Relaxed crystal structures

Ba2LaNbO6 (C2/m), relaxed in PBEsol:
{"group": "I2/m", "cell": {"a": 6.132, "b": 6.04, "c": 8.543, "beta": 89.04}, "sites": [["Ba", "4i", 0.5087, 0, 0.2526], ["La", "2c", 0, 0, 0.5], ["Nb", "2a", 0, 0, 0], ["O", "4i", 0.0779, 0, 0.2265], ["O", "8j", 0.2252, 0.2325, -0.0438]]}

Ra2LaNbO6 (C2/m), relaxed in r2SCANh:
{"group": "I2/m", "cell": {"a": 6.201, "b": 6.164, "c": 8.714, "beta": 89.84}, "sites": [["Ra", "4i", 0.5016, 0, 0.2508], ["La", "2c", 0, 0, 0.5], ["Nb", "2a", 0, 0, 0], ["O", "4i", 0.0416, 0, 0.2274], ["O", "8j", 0.2266, 0.229, -0.0217]]}

Ra2AcNbO6 (C2/m), relaxed in r2SCANh:
{"group": "I2/m", "cell": {"a": 6.301, "b": 6.22, "c": 8.804, "beta": 89.35}, "sites": [["Ra", "4i", 0.5052, 0, 0.2523], ["Ac", "2c", 0, 0, 0.5], ["Nb", "2a", 0, 0, 0], ["O", "4i", 0.0617, 0, 0.2226], ["O", "8j", 0.2211, 0.227, -0.034]]}

Ra2AcNbO6 (R3), relaxed in r2SCANh:
{"group": "R3", "cell": {"a": 6.478, "c": 14.755}, "sites": [["Nb", "3a", 0, 0, 0], ["Ra", "3a", 0, 0, 0.5003], ["Ra", "3a", 0, 0, 0.2436], ["Ac", "3a", 0, 0, 0.7752], ["O", "9b", 0.2521, 0.2628, 0.0729], ["O", "9b", -0.2193, -0.257, -0.0885]]}

Ra2AcNbO6 (I4/m), relaxed in r2SCANh:
{"group": "I4/m", "cell": {"a": 6.215, "c": 8.928}, "sites": [["Ra", "4d", 0, 0.5, 0.25], ["Ac", "2b", 0, 0, 0.5], ["Nb", "2a", 0, 0, 0], ["O", "4e", 0, 0, 0.2248], ["O", "8h", 0.1777, 0.2686, 0]]}
